Relaxed structures from a DFT study of an adlayer of atomic Al on Ru(0001)

They can include metastable forms and reference structures, such as a clean host or a free molecule. Learned potentials proposed many of the starting structures, and made any amorphous part.

A slab (Al14Ru64), relaxed in rev-vdW-DF2 with the first 32 atoms held:
78
Lattice="10.8425 0 0 -5.4212 9.3898 0 0 0 22.5" pbc="T T F"
Ru 0 1.565 6
Ru 2.711 1.565 6
Ru 5.421 1.565 6
Ru 8.132 1.565 6
Ru -1.355 3.912 6
Ru 1.355 3.912 6
Ru 4.066 3.912 6
Ru 6.777 3.912 6
Ru -2.711 6.26 6
Ru 0 6.26 6
Ru 2.711 6.26 6
Ru 5.421 6.26 6
Ru -4.066 8.607 6
Ru -1.355 8.607 6
Ru 1.355 8.607 6
Ru 4.066 8.607 6
Ru 1.355 0.783 8.138
Ru 4.066 0.783 8.138
Ru 6.777 0.783 8.138
Ru 9.487 0.783 8.138
Ru 0 3.13 8.138
Ru 2.711 3.13 8.138
Ru 5.421 3.13 8.138
Ru 8.132 3.13 8.138
Ru -1.355 5.477 8.138
Ru 1.355 5.477 8.138
Ru 4.066 5.477 8.138
Ru 6.777 5.477 8.138
Ru -2.711 7.825 8.138
Ru 0 7.825 8.138
Ru 2.711 7.825 8.138
Ru 5.421 7.825 8.138
Ru -1.352 3.908 10.238
Ru -2.713 6.255 10.231
Ru 0.009 6.255 10.23
Ru -4.067 8.608 10.236
Ru -1.353 8.612 10.231
Ru 1.361 8.607 10.238
Ru 0.003 1.565 10.252
Ru 2.711 1.562 10.252
Ru 5.426 1.561 10.253
Ru 8.132 1.565 10.254
Ru 1.356 3.911 10.252
Ru 4.07 3.91 10.255
Ru 6.782 3.91 10.253
Ru 2.713 6.26 10.252
Ru 5.424 6.261 10.252
Ru 4.067 8.604 10.252
Ru -1.353 5.507 12.331
Ru -2.685 7.81 12.332
Ru -0.025 7.808 12.331
Ru 1.364 0.769 12.395
Ru 4.068 0.77 12.36
Ru 6.768 0.767 12.4
Ru 9.487 0.783 12.396
Ru -0.007 3.145 12.398
Ru 2.709 3.127 12.377
Ru 5.426 3.127 12.376
Ru 8.141 3.145 12.4
Ru 1.345 5.484 12.361
Ru 4.067 5.48 12.377
Ru 6.789 5.482 12.36
Ru 2.694 7.823 12.398
Ru 5.437 7.825 12.395
Al -1.356 7.043 14.431
Al 2.755 1.516 14.485
Al 5.385 1.517 14.489
Al 0.028 1.576 14.483
Al 8.113 1.576 14.486
Al 4.071 3.909 14.479
Al 1.342 3.967 14.487
Al 6.8 3.969 14.489
Al -1.35 4.2 14.473
Al 2.657 6.245 14.487
Al 5.486 6.246 14.485
Al -3.82 8.465 14.472
Al 1.109 8.459 14.473
Al 4.07 8.578 14.483

A slab (Al14Ru64), relaxed in rev-vdW-DF2 with the first 32 atoms held:
78
Lattice="10.8425 0 0 -5.4212 9.3898 0 0 0 22.5" pbc="T T F"
Ru 0 1.565 6
Ru 2.711 1.565 6
Ru 5.421 1.565 6
Ru 8.132 1.565 6
Ru -1.355 3.912 6
Ru 1.355 3.912 6
Ru 4.066 3.912 6
Ru 6.777 3.912 6
Ru -2.711 6.26 6
Ru 0 6.26 6
Ru 2.711 6.26 6
Ru 5.421 6.26 6
Ru -4.066 8.607 6
Ru -1.355 8.607 6
Ru 1.355 8.607 6
Ru 4.066 8.607 6
Ru 1.355 0.783 8.138
Ru 4.066 0.783 8.138
Ru 6.777 0.783 8.138
Ru 9.487 0.783 8.138
Ru 0 3.13 8.138
Ru 2.711 3.13 8.138
Ru 5.421 3.13 8.138
Ru 8.132 3.13 8.138
Ru -1.355 5.477 8.138
Ru 1.355 5.477 8.138
Ru 4.066 5.477 8.138
Ru 6.777 5.477 8.138
Ru -2.711 7.825 8.138
Ru 0 7.825 8.138
Ru 2.711 7.825 8.138
Ru 5.421 7.825 8.138
Ru 2.712 1.561 10.248
Ru 5.427 1.563 10.247
Ru -1.352 3.911 10.231
Ru 1.359 3.907 10.245
Ru 4.069 3.918 10.241
Ru 6.778 3.908 10.243
Ru 5.428 6.259 10.246
Ru -4.066 8.603 10.245
Ru -1.352 8.608 10.245
Ru 1.361 8.604 10.246
Ru 4.069 8.611 10.235
Ru 0.002 1.565 10.255
Ru 8.137 1.565 10.255
Ru -2.704 6.259 10.253
Ru 0.001 6.258 10.254
Ru 2.709 6.257 10.25
Ru 1.343 0.78 12.385
Ru 4.069 0.785 12.375
Ru 6.791 0.78 12.384
Ru 9.489 0.773 12.386
Ru -0.016 3.137 12.357
Ru 2.711 3.13 12.373
Ru 5.422 3.13 12.374
Ru 8.151 3.138 12.355
Ru -1.353 5.456 12.362
Ru 1.352 5.471 12.386
Ru 4.068 5.49 12.391
Ru 6.784 5.472 12.383
Ru -2.712 7.825 12.375
Ru 0.004 7.825 12.376
Ru 2.73 7.831 12.358
Ru 5.404 7.83 12.359
Al -0.062 1.618 14.483
Al 2.688 1.559 14.489
Al 5.454 1.56 14.49
Al 8.204 1.622 14.482
Al 1.274 3.894 14.468
Al 4.07 3.925 14.48
Al 6.867 3.896 14.465
Al -2.657 6.214 14.47
Al -0.045 6.215 14.472
Al 2.715 6.323 14.483
Al 5.428 6.32 14.483
Al -4.152 8.602 14.463
Al -1.351 8.598 14.475
Al 1.451 8.603 14.467

A slab (Al16Ru64), relaxed in rev-vdW-DF2 with the first 32 atoms held:
80
Lattice="10.8425 0 0 -5.4212 9.3898 0 0 0 22.5" pbc="T T F"
Ru 0 1.565 6
Ru 2.711 1.565 6
Ru 5.421 1.565 6
Ru 8.132 1.565 6
Ru -1.355 3.912 6
Ru 1.355 3.912 6
Ru 4.066 3.912 6
Ru 6.777 3.912 6
Ru -2.711 6.26 6
Ru 0 6.26 6
Ru 2.711 6.26 6
Ru 5.421 6.26 6
Ru -4.066 8.607 6
Ru -1.355 8.607 6
Ru 1.355 8.607 6
Ru 4.066 8.607 6
Ru 1.355 0.783 8.138
Ru 4.066 0.783 8.138
Ru 6.777 0.783 8.138
Ru 9.487 0.783 8.138
Ru 0 3.13 8.138
Ru 2.711 3.13 8.138
Ru 5.421 3.13 8.138
Ru 8.132 3.13 8.138
Ru -1.355 5.477 8.138
Ru 1.355 5.477 8.138
Ru 4.066 5.477 8.138
Ru 6.777 5.477 8.138
Ru -2.711 7.825 8.138
Ru 0 7.825 8.138
Ru 2.711 7.825 8.138
Ru 5.421 7.825 8.138
Ru 0.003 1.563 10.243
Ru 2.713 1.563 10.243
Ru 5.424 1.563 10.243
Ru 8.134 1.563 10.243
Ru -1.353 3.911 10.243
Ru 1.358 3.911 10.243
Ru 4.068 3.911 10.243
Ru 6.779 3.911 10.243
Ru -2.708 6.258 10.243
Ru 0.002 6.258 10.243
Ru 2.713 6.258 10.243
Ru 5.424 6.258 10.243
Ru -4.064 8.606 10.243
Ru -1.353 8.606 10.243
Ru 1.358 8.606 10.243
Ru 4.069 8.606 10.243
Ru 1.355 0.783 12.386
Ru 4.066 0.782 12.386
Ru 6.776 0.783 12.386
Ru 9.487 0.783 12.386
Ru 0 3.13 12.386
Ru 2.71 3.13 12.386
Ru 5.421 3.13 12.386
Ru 8.132 3.13 12.386
Ru -1.356 5.477 12.386
Ru 1.355 5.477 12.386
Ru 4.066 5.477 12.386
Ru 6.776 5.477 12.386
Ru -2.711 7.825 12.386
Ru 0 7.825 12.386
Ru 2.71 7.825 12.386
Ru 5.421 7.825 12.386
Al 0.003 1.563 14.509
Al 2.713 1.563 14.509
Al 5.424 1.563 14.509
Al 8.135 1.563 14.509
Al -1.352 3.911 14.509
Al 1.358 3.911 14.509
Al 4.069 3.911 14.509
Al 6.779 3.911 14.509
Al -2.708 6.258 14.509
Al 0.003 6.258 14.509
Al 2.713 6.258 14.508
Al 5.424 6.258 14.508
Al -4.063 8.606 14.508
Al -1.353 8.606 14.509
Al 1.358 8.606 14.509
Al 4.069 8.606 14.508

A slab (Al16Ru64), relaxed in rev-vdW-DF2 with the first 32 atoms held:
80
Lattice="10.8425 0 0 -5.4212 9.3898 0 0 0 22.5" pbc="T T F"
Ru 0 1.565 6
Ru 2.711 1.565 6
Ru 5.421 1.565 6
Ru 8.132 1.565 6
Ru -1.355 3.912 6
Ru 1.355 3.912 6
Ru 4.066 3.912 6
Ru 6.777 3.912 6
Ru -2.711 6.26 6
Ru 0 6.26 6
Ru 2.711 6.26 6
Ru 5.421 6.26 6
Ru -4.066 8.607 6
Ru -1.355 8.607 6
Ru 1.355 8.607 6
Ru 4.066 8.607 6
Ru 1.355 0.783 8.138
Ru 4.066 0.783 8.138
Ru 6.777 0.783 8.138
Ru 9.487 0.783 8.138
Ru 0 3.13 8.138
Ru 2.711 3.13 8.138
Ru 5.421 3.13 8.138
Ru 8.132 3.13 8.138
Ru -1.355 5.477 8.138
Ru 1.355 5.477 8.138
Ru 4.066 5.477 8.138
Ru 6.777 5.477 8.138
Ru -2.711 7.825 8.138
Ru 0 7.825 8.138
Ru 2.711 7.825 8.138
Ru 5.421 7.825 8.138
Ru 0.004 1.563 10.24
Ru 2.715 1.563 10.24
Ru 5.425 1.562 10.24
Ru 8.135 1.563 10.24
Ru -1.352 3.91 10.24
Ru 1.359 3.91 10.24
Ru 4.069 3.91 10.24
Ru 6.781 3.91 10.24
Ru -2.707 6.258 10.24
Ru 0.004 6.257 10.24
Ru 2.715 6.258 10.24
Ru 5.425 6.258 10.24
Ru -4.062 8.605 10.24
Ru -1.352 8.605 10.24
Ru 1.359 8.605 10.24
Ru 4.07 8.604 10.24
Ru 1.357 0.782 12.39
Ru 4.067 0.782 12.389
Ru 6.777 0.782 12.389
Ru 9.488 0.782 12.389
Ru 0.001 3.13 12.389
Ru 2.712 3.13 12.389
Ru 5.422 3.129 12.389
Ru 8.133 3.129 12.389
Ru -1.355 5.477 12.389
Ru 1.356 5.477 12.389
Ru 4.067 5.477 12.39
Ru 6.778 5.477 12.389
Ru -2.709 7.824 12.389
Ru 0.001 7.824 12.39
Ru 2.712 7.824 12.389
Ru 5.422 7.824 12.39
Al 0 -0.001 14.521
Al 5.422 0 14.518
Al -1.354 2.347 14.519
Al 1.355 2.347 14.518
Al 4.067 2.348 14.521
Al 6.778 2.347 14.519
Al -2.711 4.695 14.519
Al 0 4.695 14.519
Al 2.712 4.695 14.522
Al 5.422 4.695 14.521
Al -4.066 7.042 14.52
Al -1.355 7.042 14.521
Al 1.356 7.04 14.521
Al 4.066 7.042 14.523
Al -2.709 9.389 14.521
Al 2.711 9.389 14.52

A slab (Ru64), relaxed in rev-vdW-DF2 with the first 32 atoms held:
64
Lattice="10.8425 0 0 -5.4212 9.3898 0 0 0 22.5" pbc="T T F"
Ru 0 1.565 6
Ru 2.711 1.565 6
Ru 5.421 1.565 6
Ru 8.132 1.565 6
Ru -1.355 3.912 6
Ru 1.355 3.912 6
Ru 4.066 3.912 6
Ru 6.777 3.912 6
Ru -2.711 6.26 6
Ru 0 6.26 6
Ru 2.711 6.26 6
Ru 5.421 6.26 6
Ru -4.066 8.607 6
Ru -1.355 8.607 6
Ru 1.355 8.607 6
Ru 4.066 8.607 6
Ru 1.355 0.783 8.138
Ru 4.066 0.783 8.138
Ru 6.777 0.783 8.138
Ru 9.487 0.783 8.138
Ru 0 3.13 8.138
Ru 2.711 3.13 8.138
Ru 5.421 3.13 8.138
Ru 8.132 3.13 8.138
Ru -1.355 5.477 8.138
Ru 1.355 5.477 8.138
Ru 4.066 5.477 8.138
Ru 6.777 5.477 8.138
Ru -2.711 7.825 8.138
Ru 0 7.825 8.138
Ru 2.711 7.825 8.138
Ru 5.421 7.825 8.138
Ru 0.007 1.56 10.269
Ru 2.717 1.561 10.268
Ru 5.428 1.561 10.269
Ru 8.139 1.561 10.269
Ru -1.348 3.908 10.269
Ru 1.362 3.909 10.269
Ru 4.074 3.908 10.269
Ru 6.783 3.909 10.269
Ru -2.703 6.256 10.27
Ru 0.007 6.256 10.268
Ru 2.717 6.256 10.27
Ru 5.428 6.256 10.268
Ru -4.059 8.603 10.268
Ru -1.348 8.603 10.27
Ru 1.363 8.603 10.269
Ru 4.073 8.604 10.269
Ru 1.359 0.782 12.334
Ru 4.069 0.78 12.333
Ru 6.778 0.78 12.333
Ru 9.489 0.781 12.334
Ru 0.003 3.126 12.332
Ru 2.713 3.13 12.333
Ru 5.425 3.128 12.333
Ru 8.135 3.13 12.333
Ru -1.353 5.475 12.332
Ru 1.359 5.475 12.332
Ru 4.067 5.476 12.333
Ru 6.78 5.477 12.333
Ru -2.709 7.824 12.333
Ru 0.003 7.824 12.332
Ru 2.716 7.824 12.332
Ru 5.424 7.822 12.334
